Relaxed structures from a DFT study of Mo on W's site at the 1/2⟨111⟩ edge dislocation in W (Im-3m)

They can include metastable forms and reference structures, such as a clean host or a free molecule. Learned potentials proposed many of the starting structures, and made any amorphous part.

The defect in the dipole's cell (MoW608), relaxed in PBEsol with the first 428 atoms held:
609
Lattice="39.8148 0 0 0.4843 31.2347 -2.5757 0 0 7.7272" pbc="T T T"
W 19.298 15.622 -1.289
W 0.711 15.689 -1.291
W 3.355 15.82 -1.294
W 16.659 15.759 -1.286
W 6.01 15.929 -1.294
W 14.012 15.882 -1.284
W 8.679 15.984 -1.291
W 11.351 15.967 -1.287
W 0.592 20.234 -1.29
W 3.272 20.339 -1.292
W 16.762 20.297 -1.286
W 5.967 20.417 -1.292
W 11.377 20.444 -1.288
W 14.076 20.389 -1.286
W 8.672 20.455 -1.29
W 0.388 24.712 -1.285
W 3.152 24.807 -1.289
W 16.925 24.777 -1.291
W 5.909 24.88 -1.291
W 8.663 24.918 -1.29
W 11.415 24.911 -1.289
W 14.168 24.861 -1.289
W 37.164 28.962 -1.287
W 40.011 29.091 -1.287
W 3.028 29.21 -1.289
W 17.08 29.177 -1.29
W 5.849 29.31 -1.29
W 14.257 29.289 -1.29
W 8.653 29.368 -1.291
W 11.45 29.361 -1.29
W 5.374 9.097 -0.057
W 7.901 9.272 -0.063
W 0.574 0.068 -0.001
W 17.627 0.074 -0.002
W 3.426 0.197 -0.001
W 14.772 0.211 -0.003
W 6.273 0.311 -0.003
W 11.928 0.324 0
W 9.102 0.365 -0.002
W 26.237 4.12 -0.001
W 29.012 4.095 0
W 31.789 4.123 0.001
W 23.455 4.192 0
W 34.573 4.195 0
W 20.657 4.295 0.002
W 37.372 4.295 -0.003
W 0.37 4.408 -0.006
W 17.84 4.415 0.005
W 3.21 4.536 -0.01
W 14.991 4.553 0.006
W 6.105 4.687 -0.01
W 12.079 4.715 -0.001
W 9.093 4.819 0
W 23.569 8.638 -0.002
W 26.292 8.576 -0.002
W 29.019 8.553 -0.001
W 31.748 8.574 0.001
W 34.474 8.634 0.002
W 20.855 8.729 0.001
W 37.193 8.722 -0.002
W 18.154 8.838 0.008
W 39.901 8.827 -0.008
W 2.76 8.949 -0.023
W 15.489 8.968 0.026
W 10.375 9.293 0.041
W 37.052 13.234 0.002
W 21.007 13.252 -0.003
W 18.364 13.384 -0.001
W 39.701 13.363 0
W 2.523 13.502 -0.004
W 15.731 13.528 0.002
W 5.157 13.643 -0.005
W 7.801 13.742 -0.004
W 13.098 13.666 0.002
W 10.452 13.753 0
W 39.592 17.923 -0.003
W 2.43 18.047 -0.005
W 5.097 18.148 -0.005
W 15.82 18.071 0.002
W 7.779 18.21 -0.003
W 10.468 18.217 0
W 13.151 18.166 0.002
W 39.41 22.452 0.003
W 2.308 22.552 -0.002
W 5.031 22.632 -0.004
W 15.933 22.578 -0.001
W 7.758 22.681 -0.003
W 10.486 22.687 -0.001
W 13.212 22.651 0
W 39.164 26.873 0.003
W 2.158 26.983 0
W 16.072 27.02 -0.002
W 4.952 27.076 -0.002
W 7.733 27.134 -0.003
W 10.508 27.145 -0.002
W 13.285 27.104 -0.001
W 21.919 31.124 0
W 36.119 31.087 -0.002
W 38.972 31.217 -0.001
W 12.895 9.13 0.063
W 7.845 6.914 1.249
W 25.276 1.925 1.288
W 28.078 1.872 1.288
W 30.875 1.887 1.288
W 22.458 2.027 1.288
W 33.685 1.962 1.288
W 36.509 2.071 1.286
W 19.623 2.152 1.289
W 39.346 2.193 1.285
W 2.385 2.325 1.284
W 16.77 2.29 1.288
W 13.895 2.44 1.286
W 5.261 2.468 1.286
W 8.141 2.579 1.282
W 11.014 2.568 1.288
W 28.098 6.325 1.287
W 30.85 6.332 1.288
W 22.591 6.436 1.289
W 25.346 6.362 1.287
W 33.605 6.383 1.288
W 19.829 6.534 1.292
W 36.365 6.465 1.286
W 17.058 6.646 1.3
W 39.13 6.564 1.281
W 2.091 6.674 1.271
W 4.908 6.789 1.259
W 14.248 6.765 1.31
W 11.331 6.902 1.325
W 25.418 10.831 1.284
W 28.12 10.79 1.286
W 30.826 10.796 1.288
W 33.528 10.847 1.29
W 22.728 10.913 1.284
W 36.219 10.936 1.29
W 20.054 11.022 1.287
W 38.894 11.047 1.287
W 17.401 11.149 1.293
W 1.731 11.175 1.279
W 4.355 11.326 1.27
W 14.775 11.3 1.302
W 6.958 11.479 1.267
W 9.565 11.543 1.288
W 12.173 11.461 1.306
W 38.766 15.598 1.287
W 1.592 15.734 1.284
W 17.539 15.714 1.289
W 14.896 15.844 1.292
W 4.239 15.86 1.281
W 12.24 15.945 1.29
W 6.899 15.955 1.283
W 9.57 15.986 1.287
W 1.483 20.271 1.284
W 4.169 20.369 1.283
W 6.868 20.435 1.285
W 12.278 20.431 1.289
W 14.973 20.361 1.29
W 9.574 20.457 1.287
W 1.309 24.746 1.289
W 4.072 24.835 1.286
W 15.086 24.836 1.286
W 6.828 24.898 1.285
W 9.58 24.921 1.286
W 12.332 24.899 1.287
W 38.115 29.006 1.289
W 1.141 29.131 1.288
W 18.025 29.135 1.285
W 3.97 29.246 1.286
W 6.786 29.336 1.285
W 12.383 29.343 1.285
W 15.196 29.255 1.286
W 9.586 29.374 1.285
W 3.644 8.994 2.544
W 6.228 9.16 2.504
W 8.746 9.3 2.54
W 18.579 0.028 2.575
W 1.525 0.112 2.575
W 4.377 0.238 2.574
W 15.724 0.166 2.573
W 7.218 0.338 2.571
W 12.874 0.291 2.574
W 10.042 0.362 2.574
W 27.163 4.106 2.575
W 29.937 4.099 2.576
W 32.716 4.143 2.576
W 24.384 4.164 2.575
W 35.505 4.226 2.575
W 21.591 4.258 2.577
W 38.308 4.331 2.572
W 1.313 4.449 2.568
W 18.781 4.373 2.579
W 15.946 4.505 2.583
W 4.167 4.583 2.566
W 7.089 4.737 2.574
W 13.058 4.661 2.581
W 10.076 4.81 2.566
W 24.476 8.614 2.573
W 27.2 8.563 2.574
W 29.928 8.555 2.576
W 32.656 8.59 2.577
W 21.758 8.696 2.575
W 35.381 8.661 2.577
W 19.052 8.8 2.581
W 38.098 8.755 2.572
W 0.982 8.865 2.564
W 16.375 8.921 2.593
W 13.754 9.07 2.625
W 11.222 9.255 2.642
W 35.28 13.158 2.579
W 19.244 13.339 2.574
W 37.936 13.276 2.577
W 0.766 13.408 2.574
W 16.608 13.479 2.577
W 3.401 13.55 2.571
W 13.976 13.623 2.578
W 6.037 13.683 2.571
W 11.336 13.732 2.577
W 8.685 13.758 2.573
W 0.66 17.966 2.572
W 16.705 18.033 2.577
W 3.317 18.084 2.57
W 14.043 18.138 2.578
W 5.99 18.174 2.571
W 8.675 18.219 2.573
W 11.364 18.205 2.576
W 0.498 22.487 2.577
W 16.838 22.548 2.574
W 3.215 22.581 2.572
W 14.12 22.63 2.576
W 5.939 22.653 2.572
W 8.667 22.688 2.573
W 11.395 22.68 2.575
W 40.102 26.911 2.577
W 3.09 27.016 2.574
W 17.005 26.986 2.572
W 5.88 27.1 2.573
W 8.658 27.144 2.573
W 11.433 27.137 2.574
W 14.212 27.08 2.574
W 37.07 31.13 2.574
W 20.015 31.216 2.575
W 3.022 6.712 3.841
W 5.87 6.835 3.829
W 5.223 11.382 3.842
W 7.826 11.514 3.846
W 26.212 1.9 3.864
W 29.01 1.869 3.864
W 31.81 1.906 3.864
W 23.399 1.989 3.863
W 34.625 1.996 3.863
W 20.57 2.109 3.864
W 37.454 2.111 3.861
W 0.48 2.236 3.86
W 17.724 2.243 3.864
W 3.342 2.372 3.86
W 14.856 2.39 3.862
W 6.223 2.512 3.862
W 11.973 2.532 3.86
W 9.099 2.584 3.859
W 26.263 6.345 3.862
W 29.015 6.322 3.863
W 31.768 6.345 3.864
W 23.51 6.408 3.863
W 34.524 6.407 3.863
W 20.75 6.499 3.866
W 37.286 6.497 3.86
W 0.238 6.599 3.854
W 17.984 6.607 3.872
W 15.193 6.724 3.884
W 8.96 6.919 3.85
W 12.319 6.864 3.899
W 26.318 10.813 3.861
W 29.022 10.786 3.862
W 31.728 10.808 3.864
W 23.624 10.882 3.859
W 34.427 10.874 3.866
W 20.943 10.983 3.861
W 37.113 10.971 3.865
W 18.283 11.105 3.866
W 39.78 11.088 3.86
W 2.609 11.222 3.852
W 15.648 11.246 3.874
W 13.041 11.413 3.883
W 10.437 11.53 3.874
W 39.646 15.643 3.862
W 18.419 15.668 3.863
W 2.473 15.778 3.858
W 15.778 15.802 3.867
W 5.124 15.897 3.857
W 13.127 15.916 3.867
W 7.788 15.974 3.86
W 10.46 15.981 3.864
W 39.518 20.195 3.863
W 2.377 20.306 3.859
W 15.868 20.331 3.865
W 5.068 20.395 3.859
W 7.77 20.447 3.861
W 13.178 20.412 3.865
W 10.476 20.453 3.863
W 39.28 24.678 3.868
W 2.231 24.778 3.863
W 16.005 24.808 3.861
W 4.99 24.859 3.861
W 7.746 24.911 3.861
W 10.498 24.919 3.862
W 13.25 24.882 3.862
W 39.063 29.049 3.864
W 18.971 29.092 3.86
W 2.086 29.171 3.863
W 16.137 29.217 3.861
W 4.91 29.28 3.861
W 13.319 29.319 3.861
W 7.72 29.356 3.861
W 10.518 29.371 3.861
W 16.676 0.12 5.149
W 5.325 0.277 5.149
W 13.822 0.253 5.149
W 8.161 0.356 5.148
W 36.438 4.259 5.149
W 39.246 4.369 5.146
W 2.259 4.491 5.142
W 5.133 4.634 5.141
W 11.078 4.768 5.137
W 25.384 8.593 5.149
W 39.001 8.79 5.146
W 1.873 8.905 5.135
W 4.513 9.043 5.108
W 7.064 9.223 5.073
W 20.125 13.295 5.148
W 1.645 13.455 5.149
W 4.278 13.598 5.146
W 6.918 13.717 5.147
W 38.711 17.879 5.149
W 1.544 18.008 5.147
W 4.206 18.118 5.146
W 6.884 18.195 5.147
W 4.122 22.608 5.147
W 6.848 22.669 5.148
W 17.939 26.949 5.147
W 6.806 27.119 5.148
W 9.583 27.148 5.149
W 15.141 27.052 5.149
W 39.438 0.025 5.15
W 2.475 0.155 5.151
W 10.984 0.347 5.151
W 25.311 4.14 5.151
W 28.088 4.098 5.151
W 30.863 4.108 5.152
W 22.524 4.224 5.152
W 33.644 4.167 5.151
W 19.72 4.334 5.154
W 16.896 4.459 5.158
W 14.028 4.606 5.156
W 8.095 4.783 5.159
W 28.11 8.556 5.15
W 30.838 8.562 5.152
W 33.565 8.611 5.153
W 22.663 8.666 5.15
W 36.287 8.69 5.151
W 19.952 8.763 5.154
W 17.263 8.878 5.163
W 14.616 9.017 5.187
W 12.057 9.2 5.225
W 9.556 9.3 5.156
W 36.167 13.195 5.154
W 38.819 13.319 5.152
W 17.486 13.431 5.151
W 14.854 13.577 5.154
W 12.218 13.703 5.154
W 9.568 13.762 5.15
W 17.589 17.992 5.153
W 14.932 18.106 5.154
W 9.572 18.221 5.15
W 12.259 18.189 5.153
W 1.403 22.52 5.151
W 15.027 22.606 5.151
W 9.577 22.69 5.15
W 12.304 22.668 5.151
W 38.225 26.834 5.155
W 1.223 26.947 5.152
W 4.022 27.047 5.15
W 12.358 27.123 5.15
W 35.168 31.045 5.15
W 20.968 31.17 5.151
W 38.021 31.173 5.15
W 27.145 1.883 6.44
W 29.943 1.875 6.44
W 32.746 1.932 6.439
W 24.338 1.955 6.439
W 35.567 2.032 6.438
W 21.515 2.067 6.44
W 18.675 2.197 6.44
W 38.399 2.151 6.436
W 1.431 2.28 6.436
W 15.814 2.339 6.439
W 4.301 2.42 6.437
W 12.933 2.49 6.436
W 7.182 2.55 6.436
W 10.057 2.582 6.439
W 27.181 6.332 6.438
W 29.933 6.325 6.439
W 24.428 6.383 6.439
W 32.686 6.362 6.44
W 35.444 6.435 6.438
W 21.671 6.467 6.441
W 38.208 6.53 6.435
W 1.163 6.636 6.426
W 18.907 6.569 6.446
W 3.961 6.749 6.413
W 6.849 6.882 6.393
W 27.219 10.799 6.437
W 29.924 10.788 6.439
W 32.629 10.825 6.441
W 21.835 10.947 6.436
W 24.52 10.855 6.435
W 35.324 10.903 6.442
W 38.005 11.008 6.439
W 0.849 11.131 6.433
W 19.167 11.063 6.44
W 16.523 11.196 6.447
W 3.483 11.273 6.424
W 6.089 11.435 6.417
W 8.694 11.537 6.429
W 37.886 15.553 6.44
W 16.128 6.685 6.456
W 13.293 6.811 6.466
W 10.273 6.922 6.451
W 13.906 11.357 6.457
W 11.304 11.501 6.455
W 27.297 19.746 -1.306
W 29.905 19.703 -1.28
W 32.507 19.808 -1.269
W 24.695 19.89 -1.308
W 22.077 20.049 -1.297
W 35.113 19.97 -1.276
W 37.747 20.111 -1.284
W 19.431 20.182 -1.29
W 28.313 24.317 -1.3
W 25.304 24.431 -1.318
W 34.633 24.492 -1.265
W 22.469 24.558 -1.306
W 37.432 24.605 -1.277
W 19.69 24.674 -1.296
W 28.537 28.66 -1.29
W 31.412 28.691 -1.287
W 25.661 28.755 -1.287
W 34.293 28.821 -1.288
W 22.781 28.905 -1.29
W 19.92 29.047 -1.291
W 31.742 24.359 -1.245
W 26.543 22.046 -0.072
W 29.024 13.022 -0.001
W 31.712 13.047 0.002
W 23.664 13.138 -0.004
W 26.338 13.055 -0.004
W 34.39 13.124 0.003
W 26.38 17.541 -0.004
W 29.028 17.481 -0.001
W 31.68 17.524 0.003
W 34.318 17.644 0.002
W 23.744 17.669 -0.005
W 21.112 17.814 -0.002
W 36.952 17.787 0
W 18.473 17.949 0.001
W 29.043 21.943 -0.01
W 23.984 22.227 -0.037
W 34.083 22.198 0.04
W 36.723 22.337 0.014
W 21.336 22.366 -0.014
W 18.646 22.48 -0.005
W 27.514 26.474 0.01
W 30.497 26.458 -0.01
W 24.566 26.638 -0.007
W 33.461 26.606 0.007
W 21.7 26.785 -0.009
W 36.336 26.75 0.007
W 18.876 26.91 -0.005
W 27.611 30.896 -0.001
W 30.434 30.886 0.001
W 24.773 30.991 0
W 33.269 30.965 0.001
W 31.534 22.017 0.073
W 25.47 15.328 1.282
W 28.136 15.262 1.285
W 30.808 15.269 1.289
W 33.473 15.345 1.292
W 22.819 15.443 1.283
W 36.123 15.464 1.291
W 20.178 15.576 1.286
W 28.161 19.714 1.276
W 30.771 19.727 1.302
W 25.559 19.832 1.267
W 33.374 19.859 1.307
W 22.951 19.998 1.275
W 35.988 20.02 1.297
W 20.315 20.139 1.284
W 38.631 20.154 1.289
W 17.654 20.261 1.289
W 29.617 24.324 1.298
W 26.273 24.38 1.252
W 32.723 24.406 1.32
W 23.403 24.519 1.266
W 35.572 24.53 1.307
W 20.613 24.637 1.277
W 38.357 24.642 1.296
W 17.846 24.744 1.283
W 26.622 28.712 1.289
W 29.495 28.657 1.29
W 32.371 28.729 1.287
W 23.739 28.854 1.287
W 35.252 28.869 1.289
W 20.871 29.001 1.285
W 27.38 21.99 2.509
W 24.848 22.175 2.529
W 27.232 13.038 2.573
W 29.921 13.024 2.576
W 24.554 13.106 2.571
W 32.606 13.068 2.578
W 21.891 13.212 2.572
W 27.262 17.512 2.573
W 29.912 17.485 2.576
W 24.621 17.621 2.572
W 32.56 17.559 2.578
W 35.196 17.692 2.578
W 21.99 17.766 2.573
W 37.831 17.834 2.575
W 19.354 17.905 2.576
W 29.856 21.941 2.605
W 32.369 22.08 2.644
W 34.952 22.247 2.605
W 22.225 22.323 2.557
W 19.546 22.444 2.569
W 37.613 22.377 2.586
W 28.516 26.434 2.583
W 31.503 26.503 2.575
W 25.536 26.583 2.568
W 22.649 26.739 2.567
W 34.426 26.658 2.583
W 37.282 26.793 2.582
W 19.814 26.87 2.57
W 28.553 30.881 2.576
W 31.377 30.903 2.578
W 25.72 30.953 2.575
W 34.218 31.003 2.575
W 22.871 31.078 2.576
W 26.426 19.783 3.844
W 23.824 19.946 3.849
W 27.261 24.34 3.824
W 24.347 24.48 3.84
W 21.539 24.598 3.85
W 26.357 15.299 3.859
W 29.027 15.257 3.862
W 31.698 15.288 3.866
W 23.701 15.401 3.858
W 34.358 15.382 3.868
W 21.058 15.531 3.86
W 37.005 15.508 3.866
W 29.03 19.702 3.861
W 31.637 19.763 3.882
W 34.241 19.916 3.879
W 21.197 20.095 3.857
W 36.865 20.067 3.87
W 18.544 20.222 3.863
W 30.745 24.326 3.899
W 33.685 24.452 3.89
W 36.504 24.568 3.879
W 18.768 24.71 3.858
W 27.58 28.676 3.862
W 30.453 28.663 3.868
W 24.699 28.804 3.863
W 33.333 28.773 3.864
W 36.209 28.917 3.865
W 21.824 28.954 3.861
W 28.128 13.027 5.149
W 25.445 13.078 5.147
W 22.777 13.173 5.147
W 28.145 17.491 5.149
W 25.5 17.579 5.148
W 22.867 17.717 5.148
Mo 28.227 21.945 5.109
W 25.72 22.117 5.087
W 23.116 22.278 5.125
W 20.445 22.406 5.142
W 17.743 22.515 5.149
W 26.515 26.528 5.15
W 23.604 26.691 5.143
W 20.756 26.829 5.145
W 26.667 30.92 5.15
W 30.817 13.033 5.153
W 33.499 13.094 5.154
W 30.796 17.5 5.153
W 33.439 17.599 5.154
W 36.074 17.74 5.153
W 20.233 17.86 5.151
W 30.679 21.969 5.211
W 33.214 22.146 5.206
W 35.832 22.293 5.172
W 38.51 22.415 5.158
W 29.499 26.42 5.15
W 32.487 26.554 5.159
W 35.384 26.706 5.16
W 29.493 30.877 5.152
W 32.322 30.93 5.153
W 23.822 31.033 5.152
W 27.246 15.277 6.436
W 29.917 15.258 6.44
W 32.586 15.313 6.443
W 24.584 15.362 6.434
W 35.241 15.422 6.443
W 21.938 15.486 6.435
